Relaxed structures from a DFT study of interstitial H near the interface of Al2O3 on Al0.25Ga0.75N(0001)

They can include metastable forms and reference structures, such as a clean host or a free molecule. Learned potentials proposed many of the starting structures, and made any amorphous part.

A periodic cell (Al142Ga112H9N150O158, net moment 1 μB), relaxed in HSE06:
571
Lattice="11.037 11.47 0 -11.92 11.47 0 -0.3357 -0.4538 23.5157" pbc="T T T"
N -8.432 12.356 0.019
N 3.045 12.356 0.019
N -6.347 14.65 0.049
N 5.131 14.65 0.047
N 2.526 4 0.122
N -0.532 4.795 0.12
N -3.64 5.496 0.074
N 0.797 10.092 0.068
N 2.084 15.469 0.121
N -0.973 16.265 0.117
N -4.082 16.966 0.073
N 0.357 21.563 0.066
N 0.353 1.684 0.207
N 4.706 6.291 0.21
N -4.562 8.596 0.19
N 6.916 8.594 0.19
N -0.089 13.153 0.207
N -3.2 13.869 0.159
N 8.279 13.87 0.159
N 4.265 17.762 0.208
N 1.73 7.083 0.287
N -1.443 7.846 0.331
N -7.535 9.331 0.256
N 3.942 9.33 0.256
N -2.369 10.924 0.331
N 9.111 10.923 0.33
N -5.389 11.635 0.325
N 6.089 11.635 0.323
N 1.29 18.553 0.285
N -1.883 19.315 0.327
Al -6.751 12.93 0.732
Al 4.727 12.93 0.73
Ga -9.74 13.65 0.727
Ga 1.737 13.65 0.727
Ga -4.576 15.19 0.691
Ga 6.902 15.19 0.691
Ga -1.006 3.007 0.756
Ga 1.218 5.255 0.808
Ga -1.912 6.001 0.812
Ga -4.944 6.766 0.783
Ga -8.916 10.626 0.762
Ga 2.561 10.625 0.762
Ga -0.527 11.34 0.812
Ga -1.448 14.477 0.756
Ga -7.604 15.935 0.771
Ga 3.874 15.936 0.769
Ga 0.776 16.725 0.805
Ga -2.353 17.471 0.809
Ga -5.386 18.235 0.783
Ga -0.968 22.811 0.81
Al 3.482 7.575 0.851
Ga 0.35 8.354 0.857
Ga -2.817 9.095 0.902
Ga 8.662 9.094 0.9
Al -5.818 9.838 0.866
Al 5.659 9.837 0.864
Al -3.641 12.19 0.887
Al 7.837 12.189 0.884
Al 3.041 19.046 0.85
Ga -0.091 19.824 0.854
N -0.969 2.972 2.709
N 4.308 4.492 2.731
N -4.962 6.801 2.74
N 6.515 6.8 2.738
N 3.391 7.562 2.738
N -8.933 10.671 2.724
N 2.544 10.67 2.724
N -6.755 12.865 2.677
N 4.722 12.865 2.675
N -9.772 13.64 2.704
N 1.705 13.641 2.703
N -1.411 14.441 2.71
N -4.529 15.197 2.692
N 6.95 15.198 2.691
N 3.867 15.962 2.729
N 2.951 19.033 2.738
N 1.233 5.304 2.761
N -1.873 6.016 2.767
N 0.386 8.309 2.798
N -2.761 9.093 2.82
N 8.718 9.092 2.816
N -5.825 9.893 2.752
N 5.652 9.892 2.75
N -0.537 11.372 2.755
N 10.942 11.373 2.753
N -3.685 12.154 2.765
N 7.793 12.154 2.763
N 0.792 16.774 2.759
N -2.314 17.485 2.764
N -0.055 19.779 2.795
Ga 2.543 3.977 3.347
Ga 3.861 9.368 3.349
Al -5.424 11.655 3.342
Al 6.054 11.655 3.339
Al -8.483 12.403 3.34
Al 2.995 12.402 3.338
Ga -6.289 14.665 3.322
Ga 5.19 14.665 3.32
Ga 2.102 15.447 3.345
Ga 0.359 1.7 3.355
Ga -0.535 4.749 3.382
Ga -3.654 5.505 3.359
Ga 4.746 6.285 3.353
Al 1.675 7.046 3.377
Ga -1.417 7.808 3.386
Ga -4.532 8.581 3.41
Ga 6.946 8.58 3.405
Ga -7.616 9.369 3.35
Ga 0.802 10.118 3.401
Ga -2.322 10.891 3.397
Ga 9.157 10.891 3.393
Ga -0.083 13.169 3.356
Ga -3.192 13.947 3.356
Ga 8.287 13.947 3.354
Ga -0.977 16.219 3.38
Ga -4.095 16.975 3.357
Ga 4.305 17.755 3.353
Al 1.234 18.516 3.374
Ga -1.858 19.278 3.382
Ga 0.362 21.588 3.398
N -5.401 11.651 5.245
N 6.075 11.65 5.24
N 0.309 1.724 5.314
N -2.7 2.478 5.314
N 2.539 3.977 5.3
N -0.556 4.708 5.343
N -3.672 5.546 5.314
N -6.687 6.316 5.311
N 4.79 6.316 5.311
N 1.66 7.037 5.276
N -1.449 7.841 5.338
N -7.641 9.39 5.303
N 3.834 9.389 5.3
N -10.657 10.129 5.344
N 0.82 10.129 5.347
N 9.168 10.841 5.346
N -8.517 12.369 5.258
N 2.959 12.368 5.256
N -0.133 13.192 5.315
N -3.141 13.947 5.317
N -6.281 14.684 5.282
N 5.199 14.685 5.28
N 2.099 15.448 5.298
N -0.996 16.179 5.34
N -4.113 17.017 5.311
N 1.22 18.507 5.273
N -1.889 19.31 5.333
N -4.494 8.565 5.362
N 6.984 8.564 5.356
N -2.311 10.841 5.351
Ga 2.093 2.193 5.946
Al -0.978 2.959 5.946
Ga -4.067 3.735 5.916
Ga 4.315 4.508 5.891
Ga -1.878 6.027 5.922
Al -4.952 6.808 5.911
Al 6.526 6.808 5.908
Ga -8.053 7.583 5.913
Ga 3.425 7.583 5.915
Ga 0.343 8.329 5.938
Al -2.748 9.089 5.937
Al 8.73 9.087 5.929
Ga -5.849 9.873 5.92
Ga 5.627 9.87 5.912
Al -8.931 10.634 5.924
Al 2.546 10.634 5.925
Ga -3.638 12.152 5.931
Ga 7.84 12.152 5.923
Ga -6.746 12.899 5.907
Ga 4.73 12.901 5.899
Ga 1.651 13.664 5.944
Al -1.418 14.43 5.945
Ga -4.51 15.206 5.915
Ga 3.875 15.977 5.889
Ga 0.778 16.725 5.948
Ga -2.319 17.498 5.919
Ga -0.098 19.799 5.934
Ga -0.093 -0.079 5.961
Ga 1.219 5.255 5.95
Ga -0.536 11.391 5.967
N 4.267 4.498 7.832
N -4.947 6.81 7.8
N 6.53 6.811 7.796
N -2.728 9.105 7.835
N 8.75 9.102 7.826
N -8.914 10.611 7.825
N 2.563 10.61 7.826
N 3.828 15.968 7.831
N -0.06 -0.048 7.919
N 2.058 2.229 7.925
N -0.981 2.907 7.858
N -4.043 3.703 7.87
N 1.249 5.228 7.927
N -1.863 6.014 7.864
N -8.047 7.624 7.865
N 3.43 7.625 7.869
N 0.347 8.318 7.887
N -5.893 9.883 7.871
N 5.582 9.88 7.86
N -0.504 11.422 7.927
N -3.636 12.182 7.893
N 7.84 12.178 7.883
N -6.757 12.915 7.862
N 4.716 12.918 7.851
N 1.616 13.7 7.923
N -1.419 14.38 7.855
N -4.487 15.176 7.867
N 0.81 16.7 7.923
N -2.303 17.485 7.861
N -0.095 19.789 7.883
Ga -6.723 6.3 8.412
Ga 4.756 6.301 8.413
Ga -4.519 8.62 8.443
Ga 6.958 8.622 8.436
Ga -6.295 14.709 8.439
Ga 5.184 14.707 8.437
Al 0.329 1.691 8.542
Al -2.731 2.451 8.458
Al 2.57 3.972 8.479
Ga -0.573 4.721 8.504
Ga -3.639 5.525 8.467
Ga 1.677 7.055 8.507
Ga -1.422 7.796 8.505
Al -7.625 9.38 8.465
Al 3.854 9.381 8.467
Ga -10.672 10.098 8.532
Ga 0.806 10.097 8.539
Ga -2.289 10.893 8.515
Ga 9.192 10.889 8.497
Ga -5.413 11.667 8.522
Ga 6.057 11.665 8.5
Ga -8.524 12.393 8.512
Ga 2.953 12.394 8.509
Al -0.112 13.163 8.543
Al -3.171 13.93 8.453
Al 2.13 15.443 8.476
Ga -1.013 16.193 8.502
Ga -4.08 16.999 8.463
Ga 1.236 18.527 8.502
Ga -1.864 19.267 8.502
N -2.701 2.473 10.341
N -6.711 6.279 10.332
N 4.768 6.281 10.334
N -3.136 13.98 10.332
N 2.651 3.981 10.391
N -3.669 5.538 10.417
N -4.543 8.7 10.379
N 6.936 8.704 10.37
N -7.634 9.411 10.359
N 3.853 9.417 10.364
N 9.212 10.886 10.445
N -6.318 14.745 10.375
N 5.163 14.741 10.374
N 2.211 15.454 10.387
N -4.11 17.021 10.412
N -1.86 19.235 10.449
N 0.304 1.683 10.495
N -0.604 4.7 10.476
N 1.693 7.029 10.48
N -1.416 7.758 10.451
N -10.633 10.047 10.498
N 0.85 10.046 10.504
N -2.265 10.887 10.473
N -5.448 11.679 10.501
N 6.019 11.679 10.462
N -8.55 12.362 10.483
N 2.926 12.364 10.48
N -0.135 13.157 10.494
N -1.038 16.18 10.473
N 1.25 18.504 10.475
Ga -4.074 3.717 10.916
Ga 1.233 5.201 10.89
Ga -4.519 15.203 10.911
Ga 0.796 16.677 10.888
Al -1.021 2.934 11.041
Al 4.381 4.564 10.986
Ga -4.978 6.865 10.957
Ga 6.501 6.874 10.955
Ga -7.987 7.595 10.971
Ga 3.494 7.6 10.969
Ga -2.731 9.104 11.004
Ga 8.745 9.11 10.998
Al -5.898 9.902 10.986
Al 5.592 9.912 10.986
Ga -6.794 12.988 11.033
Ga 4.682 12.985 11.026
Al -1.455 14.415 11.039
Al 3.942 16.032 10.983
Ga 2.085 2.23 11.066
Ga 0.34 8.256 11.144
Al -8.931 10.6 11.106
Al 2.553 10.603 11.109
Ga -3.614 12.201 11.118
Ga 7.84 12.161 11.054
Ga 1.645 13.705 11.064
Ga -0.104 19.728 11.14
Ga -1.941 6.01 11.172
Ga -11.983 11.288 11.181
Ga -0.498 11.292 11.191
Ga -2.381 17.486 11.167
H 7.879 12.192 12.594
O 1.157 4.985 12.72
O -4.885 7.345 12.723
O 6.602 7.351 12.721
O -6.227 9.866 12.717
O 5.332 9.911 12.727
O 6.897 14.833 12.749
O -4.584 14.856 12.743
O 4.297 16.219 12.748
O 0.731 16.474 12.72
O -7.62 7.447 12.777
O 3.88 7.484 12.772
O -2.383 8.918 12.818
O -7.179 13.495 12.846
O 4.302 13.485 12.85
O -7.187 16.232 12.753
O -2.851 20.427 12.82
O -1.07 2.975 12.868
O -8.916 10.778 12.903
O 2.593 10.786 12.906
O -1.496 14.479 12.862
O 1.88 2.423 12.992
O -2.479 6.096 13.009
O 0.247 7.867 13.048
O -0.236 10.72 12.993
O 1.444 13.907 12.987
O -2.914 17.583 13.004
O -0.205 19.348 13.044
O -0.696 22.197 12.989
H -4.446 10.587 13.381
H -3.802 10.962 13.376
Al -3.323 7.629 13.556
Al 5.255 14.848 13.625
Al -6.226 14.856 13.626
Al -3.76 19.115 13.555
Al -2.718 2.847 13.748
Al 0.515 3.557 13.667
Al -6.184 8.266 13.696
Al 5.327 8.297 13.692
Al -3.148 14.338 13.724
Al 0.084 15.046 13.664
Al 3.998 6.044 13.794
Al 0.841 6.364 13.786
Al -7.356 10.721 13.849
Al 4.167 10.739 13.835
Al 3.543 17.48 13.806
Al 0.4 17.85 13.786
Al -0.89 9.178 13.944
Al -1.348 20.659 13.943
Al -8.588 13.624 13.982
Al 2.888 13.63 13.984
Al -10.349 11.144 14.182
Al 1.148 11.143 14.189
O -3.209 12.743 14.535
O -0.363 5.351 14.599
O 2.416 6.164 14.648
O 8.256 12.747 14.624
O -0.801 16.835 14.599
O 1.964 17.632 14.665
Al -2.143 5.699 14.799
O -4.515 8.544 14.753
O 6.972 8.56 14.752
O -6.365 11.848 14.801
O 5.115 11.866 14.819
O -7.759 14.985 14.849
O 3.71 15.003 14.846
Al -2.584 17.176 14.793
O -6.377 6.761 14.913
O 5.108 6.782 14.911
O -7.248 9.289 14.877
O 4.249 9.307 14.866
O -1.882 7.594 14.991
O -8.797 12.134 14.979
O 2.674 12.151 14.989
O -2.888 15.424 15.045
O -2.324 19.072 14.987
O 0.45 0.795 15.07
O -2.452 3.95 15.053
O 0.759 9.639 15.124
O -1.982 10.191 15.104
O 9.483 10.193 15.115
O 0.015 12.265 15.061
O -5.211 14.369 15.072
O 6.253 14.378 15.085
O 0.305 21.112 15.123
Al -1.741 11.919 15.226
Al 9.733 11.914 15.26
O 0.846 3.347 15.401
Al -4.856 12.54 15.397
Al 6.613 12.551 15.436
O 0.404 14.824 15.397
O -3.953 5.847 15.537
O -4.396 17.317 15.528
Al -3.458 9.535 15.817
Al 8.015 9.537 15.838
Al -4.969 7.232 16.007
Al 6.515 7.236 16.004
Al -3.974 4.133 16.184
Al -4.411 15.601 16.176
Al -0.114 4.738 16.33
Al -7.384 12.214 16.348
Al -0.561 16.208 16.328
Al 2.365 6.34 16.419
O -4.176 11.017 16.378
O 7.281 11.006 16.407
Al 4.083 12.218 16.355
Al 1.911 17.81 16.433
Al 0.108 13.399 16.548
Al 0.553 1.928 16.56
Al -7.454 9.019 16.568
Al 4.034 9.024 16.554
Al -7.562 15.317 16.59
Al 3.915 15.325 16.59
O -8.971 8.092 16.741
O 2.521 8.092 16.731
O -1.623 12.773 16.741
O -1.163 1.283 16.781
O -1.727 5.687 16.82
Al 0.993 9.098 16.773
O -2.174 17.158 16.815
Al 0.544 20.577 16.773
O 0.75 6.134 16.869
Al -1.835 7.468 16.91
O 0.298 17.6 16.889
Al -2.275 18.938 16.911
O -3.488 8.179 16.975
O -5.749 12.793 17.009
O 5.719 12.799 17.036
O -3.932 19.639 16.978
O -8.092 13.719 17.134
O 3.383 13.729 17.136
O -6.17 7.934 17.224
O 5.313 7.942 17.222
O -5.984 15.875 17.227
O 5.492 15.881 17.235
O 3.274 5.102 17.288
O -0.669 8.768 17.301
O -7.519 10.655 17.298
O 3.957 10.655 17.299
O 2.831 16.576 17.296
O -1.116 20.245 17.303
O -0.202 3.409 17.555
O -0.645 14.878 17.551
O -2.984 3.7 17.67
O -3.426 15.17 17.664
Al -4.74 11.746 17.906
Al 6.729 11.748 17.93
Al -2.305 13.851 17.943
Al -1.863 2.382 17.954
O -10.407 12.797 18.002
O 1.064 12.792 17.989
O -9.916 9.804 18.361
O 1.565 9.798 18.362
Al -2.397 5.241 18.561
O -3.424 12.564 18.637
O 8.05 12.57 18.649
Al -2.84 16.709 18.558
Al -8.657 13.699 18.81
Al 2.826 13.703 18.814
O -1.756 7.108 18.862
Al -6.414 7.581 18.948
Al 5.064 7.582 18.944
O -2.195 18.577 18.861
Al -1.197 9.209 18.973
Al -6.032 16.012 19.048
Al -1.64 20.68 18.977
O -5.569 10.704 19.073
O 5.902 10.703 19.089
Al -10.398 11.383 19.104
Al 1.079 11.383 19.095
Al 5.446 16.014 19.056
O 2.105 3.588 19.218
Al 2.926 5.217 19.245
O -2.793 10.014 19.224
O 8.683 10.015 19.222
Al -7.39 10.57 19.212
Al 4.081 10.566 19.213
O -0.635 10.923 19.178
O 1.663 15.056 19.219
Al 2.484 16.686 19.249
O -1.075 22.393 19.188
Al 0.276 3.363 19.339
O 4.648 5.917 19.299
O -7.739 8.732 19.259
O 3.738 8.728 19.266
Al -0.167 14.83 19.334
O 4.206 17.388 19.308
O 1.682 6.56 19.36
O 1.244 18.03 19.364
O -0.924 2.062 19.484
O -0.837 4.84 19.501
Al 1.94 8.364 19.529
O -8.522 11.992 19.472
O 2.951 11.992 19.467
O -1.366 13.528 19.474
O -7.136 14.663 19.53
O 4.342 14.663 19.534
O -1.279 16.307 19.498
Al 1.5 19.835 19.525
O -3.952 5.116 19.579
Al -2.076 11.859 19.567
Al 9.403 11.862 19.57
O -4.395 16.584 19.576
Al -0.189 6.571 19.695
Al -4.372 9.605 19.728
Al 7.106 9.602 19.73
Al -0.627 18.039 19.691
O -4.992 8.017 19.813
O 6.485 8.014 19.814
O 0.113 8.426 19.957
O -0.326 19.894 19.955
O -10.337 11.122 21.02
O 1.137 11.121 21.017
O 0.542 3.528 21.222
O 3.042 5.036 21.176
O -7.496 10.527 21.19
O 3.975 10.527 21.19
O -5.214 13.473 21.229
O 6.265 13.472 21.23
O 0.098 14.993 21.219
O 2.599 16.503 21.178
O -9.435 8.588 21.345
O 2.04 8.585 21.348
O -2.638 11.997 21.292
O 8.841 11.996 21.294
O -8.519 13.67 21.431
O 2.958 13.668 21.43
Al -6.703 14.326 21.419
Al 4.776 14.325 21.423
O -6.136 16.148 21.428
O 5.344 16.148 21.428
O -2.552 3.765 21.482
Al -3.896 5.043 21.518
O -0.675 6.285 21.459
O -4.251 9.675 21.499
O 7.229 9.671 21.5
Al -8.739 11.842 21.549
Al 2.733 11.841 21.55
O -2.994 15.234 21.48
Al -4.339 16.512 21.516
O -1.115 17.754 21.456
O -3.471 6.842 21.611
O -6.665 7.556 21.602
O 4.814 7.555 21.603
O -1.462 9.195 21.63
Al 0.468 9.517 21.632
O -3.911 18.309 21.609
O -1.902 20.664 21.626
Al 0.029 20.987 21.631
Al -0.894 4.463 21.716
Al -1.335 15.932 21.713
Al 2.235 3.553 21.753
Al -4.863 7.992 21.76
Al 6.615 7.989 21.76
Al -3.598 13.507 21.779
Al 7.881 13.507 21.779
Al 1.791 15.02 21.751
Al 4.461 5.81 21.858
Al -7.814 8.922 21.905
Al 3.662 8.92 21.904
Al 4.02 17.28 21.856
Al -1.859 7.458 22.019
Al -2.739 10.393 22.027
Al 8.741 10.392 22.026
Al -2.3 18.926 22.016
H 0.011 1.209 22.703
H -0.432 12.677 22.704
H 1.364 6.653 22.783
H -5.695 11.161 22.817
H 5.782 11.161 22.815
H 0.924 18.123 22.782
